Relaxed structures from a DFT study of interstitial H near the interface of amorphous Al2O3 on amorphous In3GaZn2O8

They can include metastable forms and reference structures, such as a clean host or a free molecule. Learned potentials proposed many of the starting structures, and made any amorphous part.

A periodic cell (Al52Ga10HIn30O158Zn20, net moment 1 μB), relaxed in r2SCAN:
271
Lattice="11 0 0 0 11 0 0 0 26.1985" pbc="T T T"
O 7.543 9.489 0.232
O 0.336 10.073 0.195
In 8.207 3.538 0.432
O 5.516 7.168 0.582
In 2.553 3.746 0.657
Zn 3.609 0.343 0.782
Zn 6.975 0.261 0.826
O 9.225 5.2 0.984
Ga 5.718 5.286 1.043
O 5.977 3.196 1.144
In 3.449 7.464 1.098
O 1.302 7.736 1.143
In 9.393 9.109 1.088
O 3.846 5.226 1.409
In 0.097 6.019 1.442
Zn 0.037 2.416 1.639
O 9.167 2.246 1.706
O 3.27 9.673 1.726
O 3.288 2.042 1.904
Zn 1.335 9.726 1.957
O 1.027 3.982 2.266
O 5.851 0.128 2.407
O 9.449 7.493 2.407
O 0.857 0.786 2.556
O 8.85 10.539 2.552
O 6.528 5.647 2.731
Zn 8.46 5.739 2.707
In 5.327 2.129 2.798
O 3.926 7.266 3.154
Zn 4.128 5.207 3.419
Ga 10.316 0.088 3.523
Ga 2.335 1.536 3.465
Zn 8.868 2.741 3.539
O 0.571 6.511 3.614
O 0.24 9.438 3.624
In 4.28 9.454 3.568
O 7.161 1.977 3.933
O 9.442 4.521 4.002
Ga 10.197 7.736 4.124
In 7.259 10.706 4.139
O 4.713 3.543 4.2
O 6.164 8.921 4.165
O 3.561 0.38 4.258
In 0.648 4.433 4.326
Zn 2.312 7.129 4.303
O 10.058 1.524 4.595
In 6.422 6.894 4.573
O 2.651 5.295 4.817
O 1.778 2.581 4.876
O 8.547 7.138 5.013
O 2.961 8.722 5.22
Zn 1.19 9.49 5.365
O 8.868 10.172 5.537
In 6.323 2.883 5.629
O 6.851 5.002 5.676
O 10.861 8.1 5.901
Zn 4.305 0.503 6.042
O 6.34 0.484 5.97
In 8.959 5.015 6.056
In 3.167 3.898 6.174
O 0.104 4.835 6.321
O 5.175 6.956 6.28
In 9.169 1.051 6.457
Zn 1.205 1.575 6.504
O 4.523 2.375 6.606
O 8.161 2.963 6.73
In 8.884 8.429 6.842
O 1.255 10.648 6.853
Zn 0.395 6.568 7.074
In 3.888 8.267 7.137
Zn 5.872 5.495 7.318
O 10.655 1.88 7.552
O 4.296 10.319 7.628
O 2.13 2.855 7.709
O 9.372 6.453 7.653
O 1.793 7.762 7.883
O 7.177 8.766 8.005
In 6.423 10.772 7.996
O 4.186 4.724 8.075
Ga 0.95 9.478 8.211
O 8.349 0.564 8.359
In 3.996 2.566 8.693
In 7.789 2.776 8.828
O 10.188 9.182 8.801
O 5.943 1.72 8.896
O 6.848 4.825 8.913
In 0.402 3.043 9.051
Zn 8.651 5.613 9.239
O 4.367 8.051 9.268
O 9.475 3.863 9.664
Zn 2.319 7.498 9.818
O 1.807 9.687 9.847
In 6.577 8.183 9.929
In 3.935 10.143 9.864
O 3.228 1.127 10.028
In 4.866 5.205 10.047
In 9.28 0.053 10.13
Ga 10.191 8.05 10.335
O 6.053 10.23 10.25
O 10.808 1.408 10.435
O 1.854 3.717 10.379
O 8.535 7.201 10.419
O 0.571 6.91 10.632
Zn 1.444 0.453 10.659
O 4.656 3.256 10.726
Zn 5.985 1.678 10.899
O 7.966 1.666 10.855
O 3.238 6.293 11.075
O 6.047 6.493 11.178
Ga 3.014 2.697 11.534
O 9.89 9.508 11.529
In 9.336 2.919 11.746
In 1.469 5.287 11.818
O 3.743 9.533 12.01
Zn 7.905 6.348 12.12
O 2.089 1.254 12.335
In 4.507 7.49 12.291
O 10.872 4.027 12.418
O 7.999 4.473 12.552
Zn 5.576 10.357 12.648
O 5.308 1.235 12.659
O 6.28 8.581 12.673
O 2.892 4.015 12.85
O 9.996 1.406 13.32
Ga 9.947 8.926 13.285
O 8.731 7.513 13.522
Ga 0.821 1.421 13.604
In 2.479 9.495 13.64
O 0.656 8.378 13.737
O 3.428 7.532 14.019
Al 10.982 4.215 14.139
O 0.975 5.632 14.067
Ga 5.89 2.033 14.162
O 5.701 3.891 14.23
Al 7.58 4.194 14.225
Zn 3.877 4.535 14.294
In 7.188 8.573 14.542
O 7.662 2.424 14.612
O 6.391 10.507 14.641
O 1.306 10.948 14.606
O 0.9 2.852 14.753
O 9.391 9.884 14.818
Al 0.786 7.088 14.938
O 9.458 4.497 15.001
In 9.145 1.054 15.215
O 7.292 5.669 15.322
O 3.081 9.403 15.732
Al 3.642 7.651 15.85
O 5.197 1.543 15.907
O 4.073 5.744 15.908
Al 8.991 5.987 15.897
O 10.247 7.25 15.859
O 5.643 7.7 15.915
O 1.942 6.906 16.233
Al 6.152 0.058 16.269
O 2.936 3.539 16.27
Al 5.792 5.908 16.28
Al 9.781 8.941 16.311
Al 1.831 10.535 16.283
H 6.346 3.425 16.449
Al 1.186 2.635 16.51
O 8.092 8.414 16.632
O 10.375 2.053 16.726
Al 2.342 5.204 16.675
O 7.821 0.399 16.806
O 2.11 1.17 16.889
Al 4.304 2.683 16.919
O 0.281 9.74 16.949
O 5.801 3.986 17.039
O 0.613 4.326 17.041
Al 9.787 3.61 17.378
O 5.492 9.852 17.375
O 8.891 5.191 17.49
Al 6.523 8.289 17.461
O 8.005 2.917 17.811
O 6.537 6.282 17.941
O 3.864 7.757 17.856
Al 7.312 4.526 18.132
O 2.575 10.265 18.226
Al 4.078 9.415 18.334
Al 7.888 1.251 18.352
O 2.54 5.31 18.432
O 4.157 2.038 18.502
Al 0.82 9.636 18.687
Al 2.48 1.121 18.779
O 1.399 2.597 18.807
Al 2.699 6.975 18.936
Al 1.099 4.394 19.09
O 1.311 8.009 19.149
O 6.434 0.624 19.155
O 10.156 3.52 19.181
O 6.774 8.511 19.214
O 10.14 9.122 19.288
O 9.297 0.913 19.375
O 0.026 5.775 19.449
Al 10.847 1.886 19.543
O 0.777 0.248 19.55
Al 7.177 6.806 19.702
O 7.493 4.767 19.878
Al 10.644 7.461 19.907
Al 5.047 1.554 20.003
Al 9.431 5.061 19.977
O 8.896 6.83 20.012
O 4.5 9.383 20.123
Al 6.336 9.997 20.282
Al 9.447 10.381 20.271
O 3.307 0.898 20.444
O 3.398 6.801 20.545
O 1.809 4.336 20.901
O 5.887 6.393 20.858
O 5.897 2.85 20.973
O 7.931 10.212 21.046
O 0.402 1.94 21.276
Al 6.087 4.647 21.348
Al 4.791 7.777 21.299
O 5.537 0.375 21.381
Al 0.923 0.229 21.491
O 2.019 9.836 21.523
Al 3.749 10.473 21.503
O 9.822 4.658 21.643
Al 2.909 5.522 21.648
O 0.109 7.452 21.623
O 10.37 10.452 21.746
O 6.143 8.79 21.934
Al 1.333 3.128 22.102
O 4.325 4.586 22.197
Al 6.491 1.678 22.327
Al 1.653 8.189 22.39
Al 0.079 5.788 22.545
O 3.591 8.333 22.566
O 8.147 2.317 22.697
Al 7.507 9.595 22.651
O 7.147 4.882 22.829
O 1.858 6.341 22.804
O 2.727 2.443 23.006
Al 8.789 4.136 22.991
O 0.612 4.085 23.349
O 3.942 10.934 23.298
O 0.999 0.447 23.421
Al 10.397 10.02 23.441
O 6.968 0.095 23.537
Al 4.109 3.419 23.52
O 8.929 8.921 23.466
O 5.553 2.406 23.681
O 9.756 5.909 23.761
Al 2.625 0.892 23.89
O 0.698 8.832 23.852
O 4.95 6.457 24.007
Al 6.492 5.784 24.234
Al 4.093 7.925 24.202
Al 8.566 1.581 24.282
Al 9.184 7.401 24.424
Al 5.373 10.814 24.356
O 9.812 0.35 24.569
O 9.32 3.379 24.604
O 7.49 7.136 24.836
O 5.341 9.107 24.803
Al 0.048 3.863 24.988
O 3.974 3.399 25.296
O 2.764 8.052 25.328
Al 0.512 0.614 25.379
O 2.327 0.633 25.562
O 7.437 1.802 25.643
Al 5.654 2.591 25.591
O 6.539 4.62 25.562
Al 0.972 8.417 25.621
O 5.158 0.779 25.824
O 10.213 7.792 25.786
Al 6.501 8.237 25.833
O 0.427 2.338 25.864
O 1.002 4.97 25.97

A periodic cell (Al52Ga10HIn30O158Zn20, net moment 1 μB), relaxed in r2SCAN:
271
Lattice="11 0 0 0 11 0 0 0 26.1985" pbc="T T T"
O 7.556 9.478 0.237
O 0.356 10.069 0.2
In 8.228 3.526 0.424
In 2.559 3.737 0.646
O 5.539 7.155 0.6
Zn 6.989 0.248 0.835
Zn 3.63 0.335 0.788
O 9.236 5.189 0.99
Ga 5.727 5.267 1.044
O 5.985 3.189 1.149
In 3.47 7.452 1.105
In 9.409 9.115 1.088
O 1.323 7.731 1.159
O 3.853 5.215 1.41
In 0.101 6.024 1.434
Zn 0.046 2.422 1.638
O 9.178 2.24 1.714
O 3.277 9.668 1.731
O 3.291 2.039 1.904
Zn 1.343 9.726 1.96
O 1.037 3.98 2.271
O 5.849 0.118 2.411
O 9.437 7.492 2.4
O 8.841 10.544 2.548
O 0.857 0.787 2.562
O 6.529 5.627 2.737
Zn 8.458 5.734 2.702
In 5.324 2.122 2.795
O 3.945 7.253 3.164
Zn 4.111 5.187 3.417
Ga 10.308 0.1 3.513
Ga 2.334 1.544 3.462
Zn 8.863 2.737 3.54
O 0.559 6.51 3.611
O 0.217 9.438 3.608
In 4.282 9.46 3.565
O 7.155 1.975 3.935
O 9.431 4.517 4.005
Ga 10.18 7.732 4.112
In 7.251 10.708 4.139
O 4.696 3.526 4.202
O 6.153 8.927 4.194
O 3.567 0.391 4.252
In 0.632 4.432 4.323
Zn 2.306 7.121 4.279
O 10.043 1.518 4.609
In 6.395 6.886 4.554
O 2.635 5.29 4.816
O 1.762 2.579 4.873
O 8.525 7.129 4.998
O 2.933 8.729 5.186
Zn 1.161 9.489 5.342
O 8.847 10.173 5.539
In 6.306 2.887 5.624
O 6.83 5 5.678
O 10.834 8.099 5.888
Zn 4.295 0.522 6.035
O 6.338 0.506 5.981
In 8.936 5.014 6.052
In 3.138 3.89 6.176
O 5.131 6.936 6.249
O 0.08 4.828 6.322
In 9.122 1.048 6.463
Zn 1.164 1.572 6.486
O 4.514 2.384 6.623
O 8.133 2.967 6.748
In 8.856 8.423 6.816
O 1.231 10.645 6.827
Zn 0.367 6.564 7.064
In 3.85 8.265 7.087
Zn 5.83 5.49 7.305
O 10.621 1.849 7.556
O 4.275 10.321 7.607
O 2.093 2.839 7.698
O 9.338 6.452 7.651
O 1.755 7.77 7.848
O 7.129 8.775 7.937
In 6.392 10.789 8.002
O 4.145 4.721 8.072
Ga 0.888 9.476 8.173
O 8.307 0.58 8.387
In 3.952 2.567 8.701
In 7.74 2.779 8.841
O 10.133 9.187 8.778
O 6.797 4.85 8.925
O 5.897 1.715 8.959
In 0.346 3.023 9.046
Zn 8.626 5.605 9.24
O 4.327 8.025 9.192
O 9.423 3.856 9.68
Zn 2.283 7.532 9.783
In 6.516 8.103 9.804
O 1.756 9.686 9.803
In 3.877 10.135 9.803
O 3.185 1.122 10.026
In 4.811 5.233 10.034
In 9.228 0.069 10.164
O 6.011 10.128 10.244
O 1.811 3.723 10.332
Ga 10.131 8.062 10.311
O 8.483 7.197 10.414
O 10.769 1.403 10.452
O 0.523 6.928 10.571
Zn 1.399 0.432 10.651
O 4.583 3.293 10.745
O 7.921 1.693 10.897
Zn 5.947 1.849 10.977
O 3.203 6.327 11.04
O 5.99 6.534 11.188
Ga 2.926 2.699 11.524
O 9.834 9.495 11.536
In 1.434 5.332 11.725
In 9.26 2.959 11.805
O 3.678 9.495 11.931
Zn 7.837 6.414 12.151
O 2.043 1.227 12.328
In 4.462 7.487 12.32
Zn 5.585 10.327 12.306
O 10.827 4.081 12.368
O 7.842 4.509 12.55
O 5.356 1.149 12.664
O 2.758 4.022 12.812
O 6.195 8.617 12.796
Ga 9.918 8.893 13.294
O 9.976 1.469 13.377
Ga 0.799 1.379 13.628
O 8.656 7.522 13.572
In 2.483 9.514 13.636
O 0.637 8.392 13.732
Al 0.191 4.211 14.046
O 1.033 5.691 14.004
O 3.368 7.568 14.018
Al 7.06 4.163 14.066
O 5.418 3.603 14.153
Ga 5.941 1.73 14.292
Zn 3.655 4.306 14.399
O 7.695 2.549 14.584
In 7.139 8.709 14.599
O 1.302 10.931 14.624
O 1.017 2.849 14.727
O 9.396 9.88 14.82
O 6.57 10.764 14.768
H 9.086 3.742 14.917
Al 0.806 7.103 14.938
O 9.665 4.533 14.955
In 9.076 1.023 15.241
O 7.21 5.547 15.242
O 3.092 9.405 15.737
Al 8.902 6.005 15.813
O 10.226 7.217 15.813
Al 3.647 7.641 15.844
O 4.036 5.752 15.861
O 5.642 7.673 15.914
O 5.267 1.547 16.073
O 3.002 3.522 16.305
O 1.928 6.904 16.258
Al 9.793 8.916 16.304
Al 1.834 10.516 16.307
Al 5.746 5.842 16.362
Al 6.229 0.108 16.473
Al 1.212 2.641 16.504
O 10.362 2.12 16.642
O 8.094 8.403 16.6
Al 2.382 5.209 16.718
O 7.936 0.359 16.932
O 2.02 1.145 16.93
Al 4.532 2.874 17.003
O 0.29 9.697 16.96
O 0.665 4.311 17.077
O 5.726 4.185 17.213
O 8.857 5.135 17.368
O 5.519 9.805 17.394
Al 9.796 3.593 17.46
Al 6.544 8.236 17.483
O 8.045 2.89 17.887
O 6.633 6.394 17.931
O 3.876 7.741 17.869
Al 7.269 4.47 18.081
O 2.597 10.258 18.235
Al 4.094 9.399 18.346
Al 7.941 1.257 18.446
O 4.171 2.072 18.512
O 2.567 5.311 18.471
Al 0.838 9.632 18.705
Al 2.52 1.143 18.762
O 1.42 2.594 18.873
Al 2.719 6.975 18.963
O 6.439 0.614 19.145
Al 1.121 4.393 19.108
O 10.184 3.515 19.228
O 1.333 8.008 19.179
O 6.826 8.536 19.238
O 10.159 9.113 19.309
O 0.025 5.767 19.442
O 9.341 0.924 19.458
O 0.795 0.23 19.589
Al 10.892 1.882 19.611
Al 7.212 6.808 19.69
O 7.513 4.781 19.844
Al 10.666 7.452 19.925
Al 5.056 1.564 20
Al 9.432 5.061 20.011
O 8.922 6.83 20.048
O 4.527 9.373 20.138
Al 6.366 9.991 20.294
Al 9.483 10.366 20.304
O 3.335 0.889 20.442
O 3.42 6.804 20.57
O 1.816 4.35 20.931
O 5.917 6.401 20.856
O 5.929 2.849 20.972
O 7.958 10.226 21.072
O 0.431 1.922 21.333
Al 6.12 4.652 21.325
Al 4.821 7.778 21.308
O 5.566 0.379 21.386
Al 0.953 0.207 21.513
Al 3.781 10.476 21.506
O 0.147 7.429 21.639
O 2.057 9.826 21.552
O 9.84 4.648 21.669
Al 2.936 5.523 21.669
O 10.405 10.423 21.777
O 6.166 8.794 21.958
Al 1.369 3.124 22.123
O 4.354 4.582 22.199
Al 6.508 1.681 22.322
Al 1.688 8.174 22.407
Al 0.113 5.773 22.567
O 3.623 8.314 22.586
O 8.167 2.3 22.701
Al 7.537 9.588 22.666
O 7.171 4.871 22.825
O 1.892 6.332 22.839
O 2.761 2.431 23.015
Al 8.801 4.103 22.997
O 3.974 10.928 23.307
O 0.642 4.075 23.367
O 1.027 0.427 23.455
Al 4.139 3.417 23.522
O 8.952 8.906 23.487
Al 10.424 10 23.468
O 7.005 0.091 23.562
O 5.58 2.401 23.688
O 9.801 5.894 23.795
Al 2.657 0.883 23.904
O 0.723 8.811 23.87
O 4.972 6.436 24.04
Al 6.519 5.766 24.235
Al 4.117 7.907 24.217
Al 8.559 1.537 24.283
Al 9.212 7.384 24.441
Al 5.401 10.798 24.365
O 9.829 0.336 24.584
O 9.33 3.361 24.612
O 7.516 7.115 24.848
O 5.363 9.092 24.817
Al 0.052 3.866 24.993
O 3.995 3.393 25.299
O 2.79 8.043 25.345
Al 0.535 0.615 25.379
O 2.351 0.64 25.579
Al 5.671 2.581 25.596
O 6.562 4.602 25.566
Al 0.997 8.407 25.634
O 7.452 1.786 25.658
O 5.178 0.767 25.831
O 10.236 7.781 25.807
Al 6.523 8.217 25.84
O 0.448 2.341 25.871
O 1.01 4.97 25.977

A periodic cell (Al52Ga10HIn30O158Zn20, charge +1), relaxed in r2SCAN:
271
Lattice="11 0 0 0 11 0 0 0 26.1985" pbc="T T T"
O 7.541 9.493 0.241
O 0.347 10.104 0.201
In 8.263 3.537 0.367
In 2.553 3.771 0.613
O 5.561 7.175 0.619
Zn 3.591 0.363 0.749
Zn 6.924 0.253 0.802
O 9.225 5.206 1.007
Ga 5.737 5.283 1.04
O 5.977 3.213 1.146
In 3.483 7.471 1.087
In 9.4 9.142 1.072
O 1.333 7.758 1.154
O 3.857 5.233 1.409
In 0.089 6.063 1.389
Zn 0.052 2.46 1.599
O 9.186 2.263 1.706
O 3.276 9.701 1.725
O 3.298 2.058 1.899
Zn 1.339 9.737 1.946
O 1.041 4.013 2.256
O 5.853 0.129 2.437
O 9.433 7.521 2.405
O 0.86 0.825 2.553
O 8.85 10.544 2.576
Zn 8.449 5.753 2.702
In 5.335 2.145 2.785
O 6.516 5.642 2.766
O 3.948 7.28 3.159
Ga 2.345 1.562 3.449
Zn 4.114 5.192 3.404
Ga 10.329 0.134 3.49
Zn 8.867 2.745 3.525
In 4.288 9.484 3.549
O 0.562 6.538 3.612
O 0.235 9.469 3.62
O 7.157 1.99 3.95
O 9.429 4.525 4.01
Ga 10.182 7.76 4.11
In 7.263 10.717 4.141
O 4.688 3.529 4.22
O 6.139 8.952 4.241
O 3.547 0.394 4.274
In 0.635 4.464 4.3
Zn 2.314 7.139 4.262
O 10.021 1.511 4.627
In 6.391 6.905 4.566
O 2.647 5.308 4.824
O 1.757 2.595 4.862
O 8.522 7.142 5.013
O 2.952 8.731 5.207
Zn 1.181 9.501 5.343
In 6.31 2.889 5.638
O 8.809 10.17 5.595
O 6.829 5.001 5.693
O 10.833 8.121 5.893
Zn 4.308 0.517 6.041
O 6.358 0.529 6.012
In 8.939 5.025 6.042
In 3.142 3.869 6.148
O 0.087 4.839 6.314
O 5.171 6.96 6.3
In 9.086 1.049 6.48
Zn 1.15 1.576 6.456
O 4.514 2.379 6.641
O 8.125 2.975 6.796
In 8.851 8.425 6.839
O 1.266 10.656 6.835
Zn 0.382 6.58 7.035
In 3.864 8.283 7.104
Zn 5.832 5.472 7.318
O 10.614 1.846 7.531
O 9.341 6.449 7.65
O 4.289 10.336 7.637
O 2.091 2.84 7.698
O 1.768 7.777 7.857
O 7.14 8.797 8.001
In 6.402 10.803 8.03
O 4.146 4.713 8.086
Ga 0.901 9.489 8.173
O 8.318 0.593 8.453
In 3.941 2.55 8.709
O 10.146 9.172 8.745
In 7.752 2.788 8.893
O 6.805 4.825 8.942
O 5.898 1.726 8.981
In 0.337 3.004 9.014
Zn 8.618 5.61 9.225
O 4.322 8.05 9.227
O 9.458 3.888 9.743
Zn 2.265 7.523 9.793
O 1.748 9.686 9.82
In 3.875 10.143 9.845
In 6.499 8.156 9.866
In 4.796 5.207 10.039
O 3.164 1.123 10.06
In 9.213 0.118 10.251
Ga 10.121 8.057 10.263
O 6 10.182 10.305
O 10.777 1.422 10.446
O 1.721 3.673 10.387
O 8.461 7.217 10.379
O 0.492 6.897 10.565
Zn 1.387 0.426 10.699
O 4.548 3.279 10.761
Zn 5.936 1.794 10.98
O 7.931 1.76 10.957
O 3.16 6.292 11.036
O 5.975 6.514 11.153
O 9.861 9.478 11.517
Ga 2.904 2.683 11.568
In 1.376 5.27 11.713
In 9.333 3.055 11.862
O 3.656 9.467 11.952
Zn 7.833 6.364 12.082
In 4.445 7.449 12.305
O 1.972 1.258 12.377
Zn 5.521 10.331 12.49
O 7.919 4.53 12.6
O 5.175 1.184 12.655
O 10.784 4.301 12.705
O 2.719 4.04 12.837
O 6.169 8.58 12.757
Ga 9.959 8.742 13.239
O 9.932 1.398 13.252
O 8.65 7.46 13.47
In 2.425 9.376 13.619
Ga 0.741 1.302 13.714
O 0.642 8.092 13.656
O 3.357 7.46 14.013
O 5.462 3.913 14.142
Ga 5.661 2.058 14.164
Al 7.249 4.2 14.179
O 7.494 2.436 14.35
Al 0.072 4.142 14.433
Zn 3.636 4.58 14.351
In 7.143 8.498 14.571
O 6.646 10.606 14.641
O 1.23 10.771 14.581
In 8.57 0.708 14.682
O 9.457 9.771 14.722
O 1.262 5.378 14.783
O 0.819 2.649 14.937
Al 0.807 7.037 15.083
O 7.271 5.599 15.342
O 9.588 4.33 15.389
O 3.191 9.442 15.638
O 10.189 7.201 15.848
O 5.201 1.565 15.915
O 4.002 5.804 15.896
Al 3.672 7.678 15.875
O 5.647 7.673 15.894
Al 8.951 5.901 15.993
Al 6.186 0.113 16.306
O 2.991 3.551 16.293
Al 9.783 8.922 16.3
Al 1.891 10.473 16.272
Al 5.726 5.846 16.396
O 1.948 7.138 16.387
Al 2.245 5.274 16.577
O 8.077 8.491 16.598
Al 1.384 2.647 16.688
O 7.902 0.464 16.75
O 2.151 1.092 16.861
H 10.271 1.13 16.89
O 0.285 9.729 16.922
Al 4.511 2.889 16.963
O 0.617 4.289 17.113
O 10.588 1.982 17.2
O 5.73 4.178 17.203
Al 9.795 3.687 17.344
O 5.529 9.861 17.334
Al 6.534 8.271 17.477
O 8.867 5.253 17.635
O 8.077 2.93 17.777
O 6.591 6.425 17.945
O 3.961 7.776 17.866
Al 7.256 4.474 18.121
O 2.617 10.21 18.181
Al 7.935 1.282 18.332
O 4.231 2.023 18.444
O 2.524 5.352 18.358
Al 4.144 9.427 18.351
Al 2.568 1.105 18.726
Al 0.847 9.627 18.668
O 1.533 2.619 18.751
Al 2.723 6.995 18.885
O 6.483 0.635 19.125
Al 1.119 4.424 19.068
O 10.215 3.553 19.185
O 1.344 8.031 19.182
O 6.821 8.579 19.225
O 10.157 9.132 19.262
O 9.326 0.905 19.354
Al 10.899 1.895 19.403
O 0.832 0.253 19.482
O 0.047 5.809 19.453
Al 7.207 6.843 19.687
O 7.471 4.776 19.87
Al 9.437 5.084 19.931
Al 10.661 7.48 19.919
Al 5.086 1.576 19.96
O 8.913 6.857 20.038
O 4.543 9.409 20.132
Al 6.384 10.024 20.294
Al 9.463 10.385 20.254
O 3.364 0.897 20.394
O 3.436 6.818 20.504
O 1.847 4.351 20.861
O 5.929 6.443 20.869
O 5.902 2.876 20.952
O 7.967 10.242 21.074
O 0.455 1.949 21.182
Al 6.12 4.684 21.308
Al 4.815 7.804 21.28
Al 0.95 0.247 21.419
O 5.581 0.407 21.371
O 2.064 9.87 21.527
Al 3.788 10.504 21.486
O 9.807 4.696 21.631
Al 2.936 5.543 21.605
O 0.12 7.489 21.636
O 10.416 10.451 21.709
Al 1.363 3.131 22.041
O 6.155 8.831 21.962
O 4.354 4.623 22.188
Al 6.486 1.727 22.287
Al 1.68 8.198 22.373
Al 0.095 5.798 22.517
O 3.612 8.318 22.562
O 8.154 2.295 22.669
Al 7.546 9.599 22.661
O 7.167 4.871 22.82
O 1.88 6.346 22.769
Al 8.787 4.074 22.938
O 2.757 2.446 22.965
O 0.636 4.073 23.297
O 3.972 10.949 23.287
O 0.995 0.473 23.403
Al 10.448 10.04 23.408
Al 4.125 3.44 23.492
O 8.976 8.931 23.468
O 7.024 0.107 23.579
O 5.57 2.42 23.675
O 9.862 5.924 23.81
Al 2.632 0.9 23.852
O 0.74 8.853 23.856
O 4.986 6.46 24.077
Al 8.495 1.483 24.243
Al 6.534 5.78 24.224
Al 4.115 7.926 24.195
Al 5.395 10.819 24.349
Al 9.239 7.41 24.42
O 9.818 0.344 24.558
O 9.317 3.385 24.575
O 7.537 7.134 24.832
O 5.357 9.114 24.812
Al 0.042 3.905 24.926
Al 0.511 0.648 25.345
O 3.986 3.415 25.279
O 2.794 8.063 25.338
O 2.331 0.657 25.533
O 7.439 1.804 25.649
Al 5.666 2.614 25.581
O 6.57 4.619 25.567
Al 1.001 8.443 25.616
O 5.17 0.785 25.828
O 0.44 2.378 25.84
O 10.245 7.803 25.812
Al 6.523 8.224 25.817
O 1.001 4.99 25.947
